Relaxed point defects in ScSeBr (Pmmn)

Each is one defect in a periodic cell, named by the atoms that it adds and removes. Nearby atoms may have rearranged, and its site needn't be the most stable one. Unless it was free, the lattice is the bulk crystal's, which may come from another functional.

One Se vacancy (Br16Sc16Se15, charge +2), relaxed in r2SCAN+rVV10:
47
Lattice="-7.6398 0 7.8173 -7.6398 0 -7.8173 -7.6398 -10.7202 0" pbc="T T T"
Se -11.458 -5.361 -6.988
Br -13.391 -8.123 -4.904
Br -9.526 -2.601 -4.903
Br -11.308 -0.004 -3.039
Br -3.968 -0.004 -3.038
Br -11.461 -5.362 -2.924
Br -7.638 -5.381 -2.916
Br -15.278 -5.345 -2.915
Br -7.638 -0.001 -2.895
Sc -13.11 -0.005 -1.304
Sc -2.166 -0.005 -1.303
Sc -17.199 -5.365 -1.092
Sc -13.357 -5.366 -1.092
Sc -9.561 -5.363 -1.095
Sc -5.715 -5.365 -1.094
Sc -9.488 -0.004 -1.029
Sc -5.789 -0.004 -1.029
Se -9.475 -8.117 -0.776
Se -17.184 -8.042 -0.843
Se -13.372 -8.043 -0.844
Se -9.545 -2.685 -0.844
Se -5.731 -2.686 -0.845
Se -13.441 -2.609 -0.774
Se -11.457 -5.361 0.828
Se -11.501 -0.001 0.785
Se -3.775 -0.002 0.785
Se -15.278 -5.426 0.857
Se -7.639 -5.297 0.851
Se -7.639 -0.001 0.899
Sc -15.278 -8.077 1.094
Sc -19.092 -8.033 1.059
Sc -11.466 -8.033 1.058
Sc -7.637 -7.787 1.147
Sc -11.451 -2.687 1.06
Sc -3.827 -2.687 1.06
Sc -7.638 -2.645 1.092
Sc -15.279 -2.938 1.151
Br -17.2 -8.072 2.925
Br -13.355 -8.072 2.926
Br -9.524 -8.124 2.911
Br -9.559 -2.654 2.925
Br -5.718 -2.653 2.925
Br -13.391 -2.602 2.914
Br -11.456 -5.363 4.893
Br -7.638 -0.001 5.033
Se -13.44 -8.118 7.04
Se -9.476 -2.61 7.043

One Se vacancy (Br16Sc16Se15), relaxed in r2SCAN+rVV10:
47
Lattice="-7.6398 0 7.8173 -7.6398 0 -7.8173 -7.6398 -10.7202 0" pbc="T T T"
Se -11.459 -5.36 -6.935
Br -13.392 -8.137 -4.916
Br -9.521 -2.585 -4.918
Br -15.28 -10.71 -2.859
Br -15.279 -5.358 -2.879
Br -11.456 -5.363 -2.896
Br -7.64 -5.367 -2.875
Br -11.462 -0.004 -2.889
Br -3.816 -0.004 -2.889
Sc -13.392 -0.002 -1.101
Sc -1.885 -0.001 -1.1
Sc -9.555 -5.386 -1.033
Sc -5.724 -5.387 -1.034
Sc -17.191 -5.336 -1.037
Sc -13.364 -5.339 -1.038
Sc -9.553 -0.002 -1.015
Sc -5.726 -0.003 -1.016
Se -9.531 -8.066 -0.841
Se -17.19 -8.031 -0.836
Se -13.366 -8.032 -0.836
Se -13.382 -2.655 -0.845
Se -9.551 -2.69 -0.843
Se -5.726 -2.691 -0.838
Se -11.46 -5.359 0.884
Se -7.639 -5.386 0.87
Se -15.277 -5.334 0.864
Se -11.514 0 0.854
Se -7.639 -0.004 0.875
Se -3.764 -0.001 0.853
Sc -19.108 -8.044 1.047
Sc -11.449 -8.044 1.048
Sc -7.64 -8.04 1.049
Sc -15.28 -2.676 1.039
Sc -11.465 -2.678 1.047
Sc -3.807 -2.679 1.048
Sc -15.278 -8.025 1.068
Sc -7.641 -2.696 1.061
Br -9.526 -8.137 2.903
Br -17.201 -8.043 2.904
Br -13.357 -8.044 2.905
Br -9.559 -2.673 2.904
Br -5.719 -2.673 2.898
Br -13.394 -2.583 2.893
Br -15.279 -10.711 4.866
Br -11.459 -5.362 4.923
Se -13.387 -8.067 6.976
Se -9.534 -2.653 6.968

One Se vacancy (Br16Sc16Se15, charge +1, atomic moments summing to 0.5 μB), loosely relaxed in r2SCAN+rVV10:
47
Lattice="-7.6398 0 7.8173 -7.6398 0 -7.8173 -7.6398 -10.7202 0" pbc="T T T"
Se -11.459 -5.359 -6.958
Br -13.393 -8.142 -4.904
Br -9.523 -2.578 -4.911
Br -15.278 -10.712 -2.872
Br -15.278 -5.359 -2.894
Br -11.458 -5.365 -2.905
Br -7.638 -5.364 -2.894
Br -11.402 -0.004 -2.936
Br -3.877 -0.004 -2.937
Sc -13.263 -0.003 -1.182
Sc -2.015 -0.003 -1.183
Sc -17.198 -5.355 -1.065
Sc -13.36 -5.355 -1.065
Sc -9.558 -5.371 -1.064
Sc -5.719 -5.371 -1.064
Sc -9.513 -0.002 -1.018
Sc -5.765 -0.003 -1.017
Se -9.508 -8.081 -0.804
Se -17.188 -8.038 -0.835
Se -13.369 -8.039 -0.837
Se -9.548 -2.685 -0.84
Se -5.73 -2.686 -0.841
Se -13.406 -2.644 -0.813
Se -19.143 -10.719 0.819
Se -3.774 0.001 0.819
Se -15.279 -5.366 0.867
Se -11.458 -5.359 0.859
Se -7.639 -5.35 0.871
Se -7.639 0.001 0.901
Sc -19.097 -8.037 1.062
Sc -15.277 -8.046 1.085
Sc -11.461 -8.038 1.061
Sc -7.638 -7.915 1.104
Sc -15.279 -2.799 1.096
Sc -11.457 -2.682 1.059
Sc -7.639 -2.67 1.081
Sc -3.822 -2.682 1.059
Br -17.198 -8.056 2.922
Br -13.359 -8.056 2.923
Br -9.524 -8.141 2.911
Br -9.559 -2.663 2.92
Br -5.719 -2.663 2.921
Br -13.395 -2.576 2.907
Br -15.278 -10.712 4.94
Br -11.46 -5.365 4.911
Se -13.409 -8.081 7.011
Se -9.512 -2.644 7.005

One Se vacancy (Br16Sc16Se15, charge +2), relaxed in HSE06:
47
Lattice="-7.6398 0 7.8173 -7.6398 0 -7.8173 -7.6398 -10.7202 0" pbc="T T T"
Se -11.459 -5.361 -6.999
Br -13.392 -8.133 -4.914
Br -9.525 -2.59 -4.914
Br -11.286 -0.004 -3.032
Br -3.99 -0.004 -3.033
Br -11.459 -5.363 -2.91
Br -7.638 -5.384 -2.894
Br -15.278 -5.343 -2.892
Br -7.638 -0.001 -2.891
Sc -13.09 -0.004 -1.304
Sc -2.186 -0.004 -1.305
Sc -17.204 -5.369 -1.089
Sc -13.352 -5.369 -1.089
Sc -9.565 -5.359 -1.091
Sc -5.712 -5.359 -1.091
Sc -9.479 -0.004 -1.027
Sc -5.797 -0.003 -1.027
Se -9.466 -8.118 -0.765
Se -17.185 -8.045 -0.83
Se -13.37 -8.045 -0.831
Se -9.546 -2.681 -0.832
Se -5.73 -2.681 -0.831
Se -13.45 -2.608 -0.763
Se -15.278 -5.443 0.835
Se -11.457 -5.361 0.819
Se -7.638 -5.282 0.832
Se -11.494 -0.002 0.776
Se -3.782 -0.002 0.776
Se -7.638 -0.003 0.893
Sc -15.278 -8.088 1.088
Sc -19.094 -8.036 1.054
Sc -11.462 -8.036 1.054
Sc -11.453 -2.686 1.054
Sc -3.824 -2.686 1.054
Sc -7.639 -2.637 1.086
Sc -7.638 -7.766 1.153
Sc -15.278 -2.959 1.156
Br -17.204 -8.071 2.902
Br -13.351 -8.071 2.903
Br -9.524 -8.134 2.902
Br -9.564 -2.655 2.902
Br -5.713 -2.654 2.902
Br -13.391 -2.591 2.903
Br -11.457 -5.364 4.907
Br -7.638 -0.002 5.08
Se -13.451 -8.117 7.052
Se -9.466 -2.608 7.054

One Se vacancy (Br16Sc16Se15, charge +1, atomic moments summing to 0.4 μB), relaxed in HSE06:
47
Lattice="-7.6398 0 7.8173 -7.6398 0 -7.8173 -7.6398 -10.7202 0" pbc="T T T"
Se -11.459 -5.359 -6.966
Br -13.398 -8.157 -4.928
Br -9.517 -2.562 -4.933
Br -15.279 -10.716 -2.862
Br -15.279 -5.363 -2.874
Br -11.458 -5.364 -2.884
Br -7.639 -5.362 -2.873
Br -11.4 -0.003 -2.925
Br -3.877 -0.003 -2.925
Sc -13.268 -0.002 -1.162
Sc -2.009 -0.002 -1.162
Sc -17.196 -5.361 -1.053
Sc -13.361 -5.361 -1.053
Sc -9.557 -5.363 -1.052
Sc -5.721 -5.363 -1.052
Sc -9.525 -0.002 -1.015
Sc -5.752 -0.002 -1.015
Se -9.505 -8.077 -0.806
Se -17.189 -8.042 -0.823
Se -13.368 -8.042 -0.823
Se -9.549 -2.68 -0.825
Se -5.729 -2.68 -0.825
Se -13.409 -2.646 -0.811
Se -11.505 0 0.829
Se -3.772 0 0.829
Se -15.278 -5.386 0.854
Se -11.459 -5.359 0.851
Se -7.639 -5.333 0.856
Se -7.639 0 0.884
Sc -15.278 -8.058 1.079
Sc -19.1 -8.039 1.055
Sc -11.457 -8.039 1.055
Sc -7.638 -7.901 1.086
Sc -15.278 -2.815 1.079
Sc -11.46 -2.68 1.054
Sc -7.639 -2.66 1.077
Sc -3.818 -2.68 1.054
Br -9.519 -8.157 2.888
Br -17.201 -8.049 2.899
Br -13.356 -8.049 2.899
Br -9.561 -2.671 2.898
Br -5.716 -2.671 2.898
Br -13.4 -2.561 2.885
Br -11.46 -5.364 4.933
Br -15.279 -10.717 4.969
Se -13.412 -8.077 7.011
Se -9.509 -2.646 7.006

One Se vacancy (Br16Sc16Se15), relaxed in HSE06:
47
Lattice="-7.6398 0 7.8173 -7.6398 0 -7.8173 -7.6398 -10.7202 0" pbc="T T T"
Se -11.459 -5.36 -6.948
Br -9.515 -2.559 -4.95
Br -13.4 -8.163 -4.947
Br -15.278 -10.711 -2.853
Br -15.279 -5.373 -2.869
Br -11.456 -5.365 -2.866
Br -7.638 -5.351 -2.866
Br -11.464 -0.005 -2.864
Br -3.813 -0.005 -2.864
Sc -13.404 -0.001 -1.064
Sc -1.874 -0.002 -1.064
Sc -17.186 -5.351 -1.028
Sc -13.371 -5.351 -1.028
Sc -9.546 -5.372 -1.026
Sc -5.731 -5.372 -1.026
Sc -9.556 -0.002 -1.021
Sc -5.721 -0.002 -1.021
Se -9.539 -8.061 -0.839
Se -17.191 -8.04 -0.832
Se -13.366 -8.039 -0.832
Se -13.375 -2.661 -0.842
Se -9.551 -2.682 -0.836
Se -5.726 -2.682 -0.834
Se -11.459 -5.36 0.869
Se -7.639 -5.39 0.865
Se -15.279 -5.331 0.861
Se -11.507 0 0.851
Se -7.638 -0.002 0.865
Se -3.771 0 0.851
Sc -7.639 -8.071 1.026
Sc -19.102 -8.047 1.046
Sc -11.456 -8.047 1.046
Sc -11.461 -2.674 1.046
Sc -3.815 -2.674 1.046
Sc -15.279 -2.646 1.019
Sc -15.279 -8.028 1.058
Sc -7.64 -2.69 1.054
Br -9.517 -8.163 2.87
Br -17.195 -8.037 2.889
Br -13.362 -8.037 2.889
Br -9.555 -2.68 2.888
Br -5.722 -2.68 2.886
Br -13.402 -2.557 2.866
Br -15.279 -10.712 4.91
Br -11.461 -5.365 4.951
Se -13.378 -8.06 6.978
Se -9.542 -2.661 6.974
